Relaxed structures: CaPt on amorphous ZrO2

The learned potential PET-MAD made the oxide and the electrode by melting and quenching. DFT then relaxed the atoms toward forces of 0.1 eV/Å.

A periodic stack of oxide and electrode (Ca21O84Pt20Zr42), relaxed in r2SCAN:
167
Lattice="10.5 0 0 0 10.5 0 0 0 24.584" pbc="T T T"
Zr 1.182 6.352 0.34
Zr 9.586 9.601 0.528
Zr 10.261 2.629 0.736
O 8.211 7.94 0.696
O 3.614 0.582 0.949
Zr 7.013 1.385 0.91
O 0.628 4.531 1.036
O 5.438 2.98 1.103
O 0.415 0.642 1.241
O 8.175 3.124 1.305
O 0.397 8.072 1.277
O 5.16 8.314 1.28
Zr 6.878 4.703 1.716
O 7.891 10.182 1.659
O 2.774 2.918 1.904
O 4.982 5.793 1.856
O 2.251 6.279 2.197
Zr 2.114 0.286 2.305
Zr 7.142 8.332 2.339
O 2.799 8.9 2.445
O 6.049 1.138 2.837
O 7.7 6.239 2.763
O 0.023 2.849 2.87
Zr 1.518 4.364 3.018
Zr 4.115 7.382 2.951
Zr 4.542 2.701 3.052
Zr 1.098 7.805 3.365
O 6.174 3.998 3.563
O 0.15 5.948 3.593
O 8.761 8.454 3.617
O 0.759 9.848 3.67
O 3.151 1.156 3.841
O 5.741 8.052 3.895
O 8.755 0.991 3.984
O 3.426 4.288 3.996
Zr 8.871 6.492 4.436
O 2.714 7.4 4.587
Zr 6.822 0.838 4.73
Zr 9.767 2.679 4.798
O 8.594 4.439 4.932
O 1.099 3.68 5.03
Zr 9.729 9.893 5.026
O 5.176 2.271 5.117
Zr 6.592 3.946 5.536
O 10.488 7.886 5.465
Zr 3.621 0.712 5.731
O 5.351 10.222 5.798
O 7.829 9.85 5.864
O 10.34 1.097 6.025
O 7.63 2.259 5.989
Zr 3.034 4.047 5.973
O 7.591 6.896 5.994
O 5.008 4.618 6.528
Zr 6.29 8.438 6.534
O 2.506 9.83 6.579
Zr 2.319 7.67 6.719
O 2.889 2.22 6.852
O 2.307 5.534 7.016
O 4.362 7.747 7.063
Ca 9.223 7.241 7.707
Ca 1.173 0.915 7.875
Ca 8.023 0.985 7.969
Ca 4.983 5.89 8.444
Ca 1.072 4.914 8.943
Pt 7.005 8.665 8.995
Ca 4.026 9.254 9.04
Pt 8.855 4.02 9.053
Pt 1.22 8.079 9.054
Pt 9.678 9.692 9.532
Pt 7.536 6.126 9.711
Pt 9.825 1.806 9.977
Pt 2.973 6.472 10.289
Pt 1.679 0.005 10.398
Pt 5.501 9.152 11.348
Ca 9.633 7.306 11.392
Ca 7.918 10.489 11.732
Ca 8.09 3.758 11.754
Ca 4.189 1.208 12.006
Ca 5.769 6.4 12.046
Ca 2.687 8.492 12.21
Ca 2.448 4.725 12.511
Ca 0.599 1.472 12.649
Pt 6.547 2.008 13.592
Pt 4.959 4.032 13.727
Pt 9.326 5.535 13.808
Pt 8.245 7.975 13.861
Pt 0.087 9.335 13.896
Pt 2.876 2.289 14.348
Pt 9.006 2.807 14.342
Pt 3.873 6.512 14.274
Ca 5.488 9.155 14.312
Pt 2.57 10.199 14.376
Pt 8.403 0.202 14.518
Pt 0.828 4.035 14.71
Ca 1.071 7.122 15.13
Ca 7.042 5.029 15.323
Ca 0.612 1.264 16.047
Ca 3.244 4.464 16.212
Ca 6.617 1.637 16.342
Ca 8.674 8.648 16.53
O 0.074 7.687 17.305
O 6.632 3.612 17.442
O 1.613 0.235 17.909
O 4.77 5.595 17.868
O 5.391 0.54 18.022
O 8.492 5.58 18.011
O 3.422 2.616 18.141
O 7.069 8.582 18.172
O 2.014 5.135 18.256
O 8.009 1.551 18.389
Zr 0.094 5.866 18.387
Zr 6.649 6.58 18.401
O 10.439 3.58 18.665
Zr 0.892 8.939 18.743
Zr 3.466 0.342 18.755
Zr 5.111 3.655 18.793
Zr 8.347 3.531 18.858
O 3.062 8.838 18.96
Zr 3.283 6.668 19.086
Zr 7.037 10.446 19.147
O 9.325 9.57 19.194
Zr 1.881 3.307 19.434
O 5.245 7.292 19.714
O 6.677 4.878 19.756
O 3.626 4.458 20.08
O 10.263 5.977 20.323
O 2.585 1.356 20.361
O 5.856 2.572 20.364
O 5.423 10.216 20.562
O 0.754 8.818 20.847
O 8.684 3.428 20.891
O 2.962 6.778 21.043
O 7.77 0.512 21.197
Zr 9.294 9.524 21.21
O 1.428 3.727 21.389
O 7.583 8.234 21.43
Zr 5.496 8.268 21.401
O 10.338 0.817 21.704
Zr 6.431 4.341 21.753
Zr 5.509 1.361 22.051
Zr 3.118 4.906 22.073
Zr 10.066 5.056 22.112
O 7.997 5.562 22.172
O 3.792 9.02 22.238
O 5.097 5.838 22.297
Zr 1.998 8.101 22.345
Zr 1.776 1.088 22.359
Zr 8.799 1.991 22.359
O 4.464 3.254 22.509
O 1.441 6.013 22.82
O 6.929 2.647 22.933
O 3.757 0.96 23.049
O 9.345 8.948 23.229
O 1.583 9.863 23.337
O 9.813 3.429 23.385
Zr 7.97 7.237 23.399
O 5.849 8.033 23.465
O 9.799 6.325 23.773
O 6.022 0.35 24.031
O 1.615 2.301 23.996
O 3.373 4.834 24.225
Zr 4.311 9.613 24.243
O 8.886 1.112 24.331
O 3.021 7.582 24.254
Zr 3.583 2.663 24.501
O 6.768 5.68 24.529
Zr 4.811 6.411 24.478

A periodic stack of oxide and electrode (Ca21O84Pt20Zr42), relaxed in r2SCAN:
167
Lattice="10.5 0 0 0 10.5 0 0 0 24.6063" pbc="T T T"
Zr 7.124 1.394 0.099
O 8.456 7.566 0.111
O 5.858 10.181 0.329
Zr 7.121 5.798 0.435
O 8.334 10.159 0.408
Zr 2.154 3.516 0.477
O 3.02 1.663 0.599
Zr 9.563 3.48 0.644
O 0.624 5.097 0.881
O 3.295 6.902 1.04
O 0.379 7.664 1.303
O 8.286 2.24 1.645
O 0.53 2.557 1.736
Zr 2.284 8.808 1.705
O 5.877 1.837 1.761
Zr 9.282 9.068 1.821
O 8.682 5.142 1.872
O 3.559 3.888 1.969
O 6.014 5.557 2.122
O 0.699 10.055 2.196
O 3.771 10.19 2.287
Zr 3.957 1.872 2.563
Zr 3.981 5.917 2.714
Zr 0.089 6.072 2.744
O 8.416 7.686 3.106
O 1.861 5.33 3.339
O 8.918 10.386 3.339
Zr 0.283 1.239 3.444
Zr 7.209 1.74 3.37
O 2.939 7.961 3.463
Zr 7.476 5.579 3.633
O 6.407 10.262 3.638
O 2.294 1.71 3.751
O 5.321 7.237 3.789
Zr 4.721 9.244 4.024
O 9.147 2.233 4.212
O 6.925 3.712 4.169
O 5.108 1.945 4.267
O 9.538 5.235 4.327
O 0.425 7.465 4.296
O 4.17 5.102 4.681
Zr 7.787 9.185 4.894
Zr 2.112 4.426 5.173
O 3.349 10.043 5.262
O 0.739 10.446 5.308
Zr 1.915 8.464 5.366
O 0.855 2.842 5.506
O 7.335 6.319 5.49
Zr 5.246 6.619 5.841
O 5.919 8.735 5.762
Zr 5.46 3.233 5.878
Zr 9.833 6.534 5.958
O 8.261 0.169 6.116
Zr 2.435 1.284 6.057
Zr 9.299 3.059 6.117
O 3.32 3.206 6.295
O 3.535 7.584 6.311
O 8.942 8.309 6.279
O 1.313 5.711 6.358
O 7.313 2.999 6.711
O 0.732 8.17 6.92
O 5.34 4.963 7.035
O 9.358 4.881 7.069
Zr 10.082 10.043 7.11
O 9.694 1.754 7.544
Pt 4.571 1.415 7.906
Ca 4.535 9.052 7.952
Ca 7.401 1.179 8.085
Ca 7.334 4.928 8.221
Pt 2.101 0.411 8.479
Ca 3.672 4.043 8.64
Ca 1.168 6.786 8.648
Ca 10.427 2.408 9.642
Pt 6.231 7.194 9.671
Pt 0.143 9.677 9.727
Pt 8.781 7.867 9.775
Pt 3.582 6.438 10.279
Pt 2.699 8.929 10.257
Pt 7.577 2.76 10.526
Pt 5.62 4.623 10.647
Pt 1.518 4.771 10.832
Ca 5.06 1.472 10.961
Ca 8.162 5.723 11.604
Ca 8.481 10.246 11.61
Ca 0.742 7.38 11.884
Ca 5.061 8.082 12.124
Ca 1.913 0.452 12.262
Ca 3.652 4.532 12.812
Pt 0.186 4.164 13.062
Ca 7.367 2.821 13.406
Pt 6.333 10.399 13.419
Pt 4.3 1.49 13.876
Pt 10.146 1.584 13.909
Pt 2.609 8.306 13.914
Pt 7.477 7.84 14.013
Pt 2.03 2.779 14.429
Pt 8.748 5.444 14.391
Pt 6.068 5.578 14.559
Ca 0.878 6.273 15.18
Ca 8.706 9.994 15.193
Ca 5.09 8.928 15.369
Ca 1.855 0.145 15.5
Pt 3.732 6.372 15.503
Ca 4.663 3.429 16.039
Ca 9.961 3.5 16.203
Ca 7.369 6.084 16.999
O 0.861 5.391 17.482
O 5.287 9.582 17.522
O 8.773 9.594 17.53
O 1.762 9.551 17.564
Zr 2.88 5.803 17.803
O 3.339 3.897 17.938
O 8.673 4.413 18.189
O 5.902 2.962 18.295
Zr 3.578 9.323 18.636
Zr 0.03 9.472 18.679
Zr 6.998 9.502 18.687
O 3.704 7.317 18.983
O 7.138 7.531 19.188
O 3.504 0.812 19.29
Zr 4.132 2.717 19.327
Zr 10.362 5.172 19.294
O 0.076 0.778 19.47
O 10.427 7.36 19.487
Zr 7.116 3.847 19.68
O 5.589 5.268 19.72
O 6.939 0.565 19.89
O 5.201 9.201 20.128
O 1.728 9.344 20.205
O 8.875 9.381 20.165
O 1.834 5.701 20.279
O 8.667 5.469 20.481
O 8.451 2.553 20.648
Zr 5.23 7.029 20.638
O 0.174 3.749 20.71
O 2.572 2.865 20.767
Zr 8.605 7.455 20.82
Zr 1.797 0.92 20.909
O 5.381 2.528 20.94
Zr 8.971 0.718 21.107
Zr 1.489 7.512 21.164
Zr 5.54 0.354 21.418
O 3.428 7.761 21.592
O 7.079 4.267 21.839
O 7 7.631 21.945
Zr 1.731 4.43 21.994
O 3.411 0.535 22.136
O 0.212 0.814 22.077
Zr 9.138 3.95 22.163
O 10.144 7.816 22.279
O 4.788 5.848 22.357
O 7.404 0.049 22.459
Zr 5.335 3.801 22.713
O 5.081 9.217 22.861
O 1.836 6.447 23.072
O 5.472 1.698 23.369
O 3.247 3.927 23.433
O 0.593 3.472 23.538
Zr 3.906 7.371 23.586
O 8.61 2.475 23.657
Zr 6.99 8.876 23.793
O 8.88 5.149 23.892
Zr 10.361 6.585 23.947
Zr 4.051 0.247 24.115
O 6.32 4.102 24.397
O 2.815 9.107 24.366
O 5.805 7.26 24.481

A periodic stack of oxide and electrode (Ca21O84Pt20Zr42), relaxed in r2SCAN:
167
Lattice="10.5 0 0 0 10.5 0 0 0 24.0562" pbc="T T T"
O 2.52 2.596 0.013
Zr 3.557 4.468 0.147
Zr 7.042 9.936 0.128
Zr 7.192 2.669 0.33
O 9.19 3.625 0.319
O 1.189 8.472 0.529
O 8.248 1.012 0.915
O 0.44 1.465 0.884
O 8.994 9.132 0.866
O 7.238 6.511 1.13
O 5.597 0.806 1.154
O 2.965 0.363 1.441
O 3.089 6.049 1.433
O 10.11 6.331 1.43
Zr 5.111 7.081 1.555
O 1.061 3.985 1.805
O 3.926 8.628 1.823
O 6.513 8.847 1.875
O 6.961 3.533 2.1
Zr 2.097 2.138 2.24
O 3.694 3.688 2.197
Zr 9.479 4.33 2.251
Zr 8.554 7.66 2.28
Zr 9.652 0.471 2.371
Zr 1.819 9.077 2.42
Zr 4.846 10.207 2.896
Zr 2.04 5.394 3.132
O 1.155 0.497 3.235
O 9.698 2.541 3.244
O 10.243 8.893 3.201
Zr 5.359 2.95 3.261
O 8.338 5.664 3.251
O 5.288 6.448 3.411
O 3.807 1.467 3.522
O 1.812 7.311 3.639
O 6.292 1.208 3.71
O 0.131 4.963 4.128
O 3.197 9.569 4.066
O 8.702 0.155 4.199
O 1.923 2.838 4.312
O 8.02 7.846 4.348
O 5.763 9.383 4.725
O 5.255 3.714 5.027
O 2.852 5.405 5.005
Zr 5.99 7.348 4.976
Zr 2.312 0.64 5.05
Zr 8.972 5.95 5.107
Zr 0.007 2.97 5.193
Zr 7.087 0.304 5.316
Zr 9.94 9.348 5.285
O 0.256 1.02 5.739
O 8.765 3.973 5.841
Zr 2.428 7.375 5.826
O 10.036 7.396 6.034
O 1.49 9.329 6.002
Zr 3.221 3.713 6.101
O 7.07 6.011 6.14
O 4.401 7.426 6.251
O 3.351 1.632 6.466
O 8.41 9.716 6.645
O 6.904 1.804 6.666
O 1.253 3.637 6.707
Zr 6.808 3.886 6.795
O 4.67 4.075 7.501
Ca 8.831 7.669 8.12
Ca 8.458 0.999 8.331
Ca 4.696 6.343 8.343
Pt 1.871 6.833 8.299
Ca 1.515 9.72 8.432
Ca 4.393 1.904 8.516
Ca 0.455 4.045 8.748
Pt 7.652 4.152 9.137
Pt 0.352 1.291 10.119
Pt 7.168 6.538 10.179
Pt 9.574 9.428 10.168
Pt 6.54 1.851 10.291
Pt 2.659 5.47 10.441
Pt 2.971 8.172 10.461
Pt 3.136 0.377 10.579
Pt 2.368 2.864 10.673
Ca 5.715 9.321 10.713
Ca 5.379 4.329 10.995
Ca 0.375 6.882 11.547
Pt 8.062 8.279 11.987
Ca 8.329 0.718 12.064
Ca 1.009 9.976 12.221
Ca 4.702 1.695 12.731
Pt 3.063 4.176 12.807
Ca 4.14 6.868 12.8
Ca 0.209 3.262 12.861
Ca 7.778 5.732 13.04
Pt 3.757 9.616 13.033
Pt 7.61 2.838 13.817
Pt 6.341 8.728 13.935
Pt 5.42 4.327 13.983
Pt 1.609 7.915 14.193
Pt 10.308 5.919 14.306
Pt 9.655 1.213 14.701
Ca 9.379 8.709 14.995
Ca 1.981 0.366 15.237
Ca 2.376 5.134 15.377
Pt 3.985 8.583 15.501
Ca 6.727 0.764 15.578
Ca 8.822 3.989 16.094
Ca 5.997 6.431 16.104
O 5.006 1.78 17.053
O 4.149 5.339 17.139
O 1.464 6.203 17.218
O 6.879 4.519 17.435
O 2.251 0.063 17.453
O 9.679 8.663 17.533
O 6.597 10.006 17.511
Zr 4.428 10.215 17.556
Zr 3.2 7.092 17.761
Zr 5.021 3.601 17.919
O 9.421 4.953 18.267
Zr 0.068 6.864 18.456
O 6.727 7.048 18.453
Zr 0.584 10.235 18.465
O 4.515 8.474 18.639
Zr 7.855 8.973 18.567
O 0.763 1.988 18.827
O 1.453 8.244 19.08
O 3.415 3.269 19.154
Zr 7.554 5.321 19.217
O 4.062 0.432 19.514
Zr 0.01 3.646 19.587
O 9.074 10.397 19.591
O 5.959 4.135 19.788
O 3.671 6.247 19.792
O 8.961 7.324 19.771
O 0.822 5.53 19.915
Zr 2.586 1.777 20.124
Zr 5.267 7.404 20.199
O 1.423 0.024 20.267
O 6.544 1.534 20.29
O 8.808 3.215 20.403
O 6.802 9.078 20.413
Zr 5.355 0.02 21.053
Zr 8.468 1.221 21.13
O 6.853 6.341 21.085
O 1.419 3.281 21.175
Zr 2.429 5.253 21.17
O 4.125 8.723 21.202
Zr 2.088 8.935 21.416
Zr 5.645 3.136 21.626
O 4.093 1.647 21.724
Zr 8.571 8.139 21.664
O 4.022 4.394 22.026
O 2.152 6.988 22.142
O 0.12 8.5 22.175
O 10.11 1.594 22.379
O 8.592 10.049 22.468
O 6.928 1.46 22.643
O 7.072 4.064 22.739
O 9.148 6.479 22.789
O 2.164 10.327 22.844
O 7.015 8.105 23.034
O 5.213 10.066 23.046
O 1.492 4.913 23.285
Zr 7.094 6.032 23.266
Zr 0.508 2.985 23.533
Zr 0.523 6.824 23.654
Zr 0.077 10.193 23.675
Zr 3.965 0.984 23.851
O 5.071 2.923 23.883
O 5.11 5.878 23.916

A periodic stack of oxide and electrode (Ca21O84Pt20Zr42), relaxed in r2SCAN:
167
Lattice="10.5 0 0 0 10.5 0 0 0 24.6734" pbc="T T T"
Zr 3.037 9.456 0.016
O 5.683 3.863 0.084
Zr 10.235 7.299 0.079
Zr 6.894 8.606 0.071
O 7.622 0.01 0.18
Zr 7.378 5.248 0.211
O 1.865 5.829 0.172
O 8.264 3.187 0.334
Zr 6.638 1.877 0.403
Zr 4.042 5.448 0.589
O 10.119 1.378 1.145
O 8.164 7.205 1.225
O 3.519 7.858 1.159
O 0.236 3.83 1.457
O 2.433 0.19 1.601
O 5.098 1.186 1.632
O 3.159 3.757 1.564
O 9.991 9.235 1.603
O 5.423 6.001 2.029
O 5.964 8.938 1.96
O 0.144 6.724 2.093
O 7.675 4.579 2.244
Zr 1.547 5.219 2.213
O 7.481 1.6 2.349
Zr 9.037 2.99 2.328
Zr 0.628 0.276 2.571
Zr 3.603 2.136 2.632
Zr 4.474 7.62 2.901
Zr 9.18 7.828 3.067
Zr 6.333 0.076 3.15
Zr 6.359 5.086 3.648
O 9.826 1.547 3.728
O 1.877 1.72 3.704
O 4.961 3.482 3.711
O 2.565 7.319 3.838
O 7.976 9.348 3.947
O 9.661 4.101 4.008
O 4.693 0.97 4.219
O 1.958 4.43 4.206
O 7.654 6.686 4.154
O 0.145 9.482 4.217
O 5.366 8.969 4.421
O 4.959 6.311 4.654
Zr 0.507 2.887 4.922
O 10.104 6.95 4.862
O 7.192 1.094 5.057
Zr 1.415 8.004 5.236
Zr 9.046 0.257 5.287
O 7.151 4.068 5.275
Zr 5.678 2.539 5.428
Zr 3.339 5.335 5.377
Zr 8.991 5.354 5.593
Zr 7.046 8.115 5.797
Zr 4.385 10.072 5.875
O 2.531 9.488 5.983
O 10.293 1.509 6.286
O 4.242 3.863 6.346
O 10.365 4.228 6.492
O 2.193 6.55 6.513
O 8.443 9.345 6.611
O 4.893 1.253 6.824
O 7.799 6.52 6.825
O 5.578 8.868 7.012
Ca 4.13 2.659 8.41
Ca 0.16 2.827 8.489
Ca 1.788 6.486 8.869
Ca 8.557 9.692 8.964
Ca 7.657 5.872 9.116
Ca 4.908 9.396 9.281
Pt 2.15 1.262 10.053
Pt 6.621 1.255 10.12
Pt 5.726 4.008 10.229
Pt 2.815 4.221 10.317
Pt 4.441 6.527 10.359
Pt 10.22 4.87 10.473
Pt 9.829 7.63 10.491
Pt 9.771 1.139 10.617
Pt 6.832 7.912 10.763
Ca 1.144 9.6 11.683
Ca 4.386 1.812 11.82
Ca 8.107 3.236 11.771
Ca 1.773 6.061 12.251
Ca 7.714 10.206 12.308
Ca 1.051 2.669 12.38
Ca 5.193 5.168 12.726
Ca 4.699 8.456 12.765
Ca 8.75 6.695 12.898
Pt 2.974 1.12 14.186
Pt 3.045 3.939 14.209
Pt 5.381 2.713 14.349
Pt 10.153 4.487 14.307
Pt 2.442 9.081 14.336
Pt 5.606 0.108 14.417
Pt 7.473 4.458 14.445
Pt 3.435 6.56 14.607
Pt 0.735 6.961 14.653
Pt 6.412 7.006 14.743
Ca 7.944 1.859 15.452
Pt 7.501 9.238 15.629
Ca 10.453 9.58 15.599
Ca 1.343 2.845 15.953
Ca 9 6.139 16.427
Ca 4.434 8.504 16.429
Ca 5.272 4.862 16.461
O 7.517 1.706 17.743
Zr 7.197 10.174 17.926
O 0.143 9.876 17.952
O 0.403 2.87 18.065
O 7.388 5.246 18.085
O 5.059 6.766 18.054
O 5.228 9.917 18.125
O 2.762 1.197 18.418
O 0.148 6.346 18.396
O 2.78 8.205 18.437
O 5.283 3.477 18.497
O 2.624 4.683 18.903
Zr 7.335 3.296 18.973
Zr 0.707 8.248 18.97
Zr 0.582 1.128 19.138
Zr 6.767 6.741 19.239
O 7.648 8.583 19.238
Zr 0.425 4.524 19.299
Zr 3.514 6.45 19.326
Zr 3.633 2.824 19.43
Zr 3.655 10.043 19.38
O 9.278 1.442 19.903
O 8.985 4.331 19.916
O 1.662 9.893 20.202
O 1.585 2.33 20.509
O 4.244 1.105 20.599
O 5.18 6.32 20.609
O 10.214 8.373 20.694
O 6.721 2.996 20.828
O 2.251 7.096 20.798
O 7.015 0.059 21.013
O 7.945 6.745 21.012
O 4.474 8.98 21
O 0.602 5.012 21.223
O 3.801 3.629 21.265
Zr 8.233 8.869 21.352
Zr 8.366 1.62 21.754
Zr 9.083 5.276 21.916
Zr 1.505 8.711 22.008
Zr 5.235 0.114 22.201
O 9.364 10.37 22.215
Zr 2.401 1.944 22.379
O 9.349 3.294 22.408
Zr 4.923 7.304 22.428
Zr 5.464 3.584 22.496
O 6.534 8.619 22.565
Zr 1.989 5.584 22.728
O 2.816 10.32 22.69
O 7.121 4.864 22.811
O 0.426 6.949 22.805
O 6.647 1.737 23.016
O 4.096 5.375 23.074
O 3.059 7.753 23.126
O 4.276 1.935 23.2
O 1.668 3.65 23.292
O 0.835 1.255 23.518
O 8.802 8.41 23.731
O 9.299 5.504 24.089
O 0.974 9.043 24.116
O 4.972 9.672 24.084
Zr 10.319 2.903 24.183
O 5.878 6.786 24.293
Zr 9.715 10.42 24.271

A periodic stack of oxide and electrode (Ca21O84Pt20Zr42), relaxed in r2SCAN:
167
Lattice="10.5 0 0 0 10.5 0 0 0 24.2886" pbc="T T T"
Zr 2.081 7.902 0.167
Zr 9.722 0.01 0.255
Zr 7.754 2.891 0.33
Zr 1.957 2.568 0.393
O 0.403 8.918 0.365
Zr 9.652 5.792 0.643
O 3.019 4.182 0.874
O 6.033 10.062 0.964
O 3.665 1.57 1.316
O 0.35 3.966 1.285
O 0.924 6.503 1.315
O 0.824 1.056 1.399
O 6.171 2.03 1.436
O 3.453 6.645 1.401
O 3.085 9.257 1.382
O 8.24 4.53 1.49
O 5.582 4.689 1.524
O 6.01 7.511 1.612
O 8.725 1.589 1.754
O 8.657 9.549 1.939
O 8.822 6.888 2.117
Zr 2.046 5.083 2.39
Zr 6.981 5.974 2.54
Zr 7.057 0.214 2.587
Zr 2.545 0.496 2.563
Zr 10.403 2.51 2.809
Zr 4.186 8.013 2.797
Zr 5.303 3.131 2.983
Zr 9.173 8.311 3.576
O 5.461 9.518 3.581
O 3.697 4.267 3.804
O 3.861 1.51 3.874
O 6.517 1.714 3.933
O 2.658 6.871 3.928
O 1.243 1.397 4.036
O 0.784 4.187 3.961
O 6.666 4.425 3.964
O 2.941 9.481 3.95
O 5.321 6.778 4.12
O 7.752 6.974 4.35
O 7.858 9.68 4.436
O 0.086 6.991 4.518
O 0.063 9.533 4.543
O 9.259 1.856 4.554
Zr 2.526 2.87 4.978
Zr 1.612 8.354 5.167
Zr 6.367 8.394 5.302
Zr 4.083 0.066 5.485
Zr 3.825 6.094 5.554
Zr 7.516 1.38 5.701
Zr 0.452 5.382 5.663
Zr 0.144 0.833 5.771
Zr 7.167 5.19 5.832
O 4.341 8.282 5.947
O 2.449 4.628 6.074
O 6.003 10.422 6.141
O 3.794 1.921 6.321
O 2.01 10.185 6.283
O 9.126 5.152 6.437
O 0.977 2.521 6.464
O 7.076 3.135 6.528
O 5.284 5.226 6.686
O 7.092 7.153 6.816
O 9.012 0.713 6.938
Pt 1.747 6.947 7.45
Ca 5.031 3.112 7.825
Ca 9.245 6.451 8.35
Ca 1.936 9.75 8.526
Ca 5.634 7.057 8.59
Ca 1.472 3.376 8.696
Ca 8.767 1.913 8.902
Pt 6.144 1.133 9.723
Pt 3.024 7.123 9.758
Pt 4.341 9.498 9.879
Pt 3.558 1.62 10.076
Pt 3.575 4.485 10.201
Pt 0.73 1.047 10.373
Pt 9.414 4.276 10.502
Pt 7.751 6.4 10.647
Ca 9.349 9.09 11.084
Ca 6.455 3.572 11.264
Ca 1.116 5.9 11.715
Ca 2.431 9.617 11.871
Ca 4.771 6.659 12.038
Ca 6.172 10.303 12.122
Ca 9.582 1.929 12.543
Ca 3.232 2.662 12.738
Ca 8.176 6.678 13.602
Pt 0.361 8.276 13.623
Pt 7.927 3.875 13.834
Pt 8.554 9.549 13.752
Pt 0.004 4.439 13.952
Pt 4.189 0.053 14.137
Pt 5.986 2.02 14.081
Pt 5.44 4.695 14.065
Pt 3.092 7.98 14.1
Pt 5.806 8.302 14.131
Pt 2.739 5.103 14.204
Ca 1.538 10.476 15.136
Pt 1.48 2.854 15.44
Ca 1.044 6.472 15.943
Ca 6.609 10.307 15.962
Ca 8.966 2.67 16.141
Ca 4.845 6.6 16.236
Ca 4.311 2.991 16.278
O 7.75 1.141 17.309
O 1.97 10.421 17.34
O 2.804 7.129 17.586
O 10.264 6.266 17.813
Zr 1.697 1.971 17.854
O 4.647 4.744 17.955
O 6.502 6.698 18.067
O 5.083 9.533 18.104
O 8.284 3.938 18.153
O 1.718 4.166 18.285
Zr 2.954 9.029 18.337
O 3.706 1.817 18.36
O 10.189 2.358 18.372
Zr 6.559 4.821 18.758
Zr 10.222 4.494 18.89
Zr 3.066 5.571 19.047
Zr 8.226 1.704 19.107
O 8.435 8.606 19.237
Zr 6.363 8.342 19.299
O 1.163 8.899 19.347
O 6.274 2.659 19.426
Zr 10.118 7.553 19.372
Zr 5.025 0.721 19.533
O 6.977 0.058 19.948
O 4.295 7.242 19.888
O 1.281 6.261 20.088
O 9.059 5.924 20.207
O 3.354 9.929 20.239
O 9.561 0.585 20.429
O 1.603 1.453 20.737
O 0.198 3.86 20.737
O 6.491 5.088 20.742
O 3.026 4.481 20.793
O 8.301 2.696 21.063
Zr 1.343 9.871 21.208
O 4.796 1.696 21.296
Zr 8.439 9.582 21.274
O 6.955 7.945 21.396
O 10.103 8.472 21.355
Zr 3.024 2.61 21.608
Zr 6.354 3.156 21.616
Zr 4.4 8.373 21.613
Zr 10.18 2.145 21.766
Zr 1.262 5.31 21.877
Zr 8.017 6.014 21.99
O 2.446 8.736 22.493
O 0.282 0.312 22.728
O 1.427 3.365 22.823
O 4.631 3.835 22.853
O 10.011 5.672 22.882
O 5.258 9.729 22.913
O 7.447 4.357 23.065
O 6.6 1.853 23.219
O 2.543 6.133 23.229
O 5.141 7.089 23.248
O 3.078 1.411 23.275
O 8.167 9.737 23.327
O 9.382 2.146 23.662
O 8.01 6.937 23.847
Zr 4.998 0.936 24.041
Zr 4.418 5.371 24.146
Zr 6.576 8.425 24.06
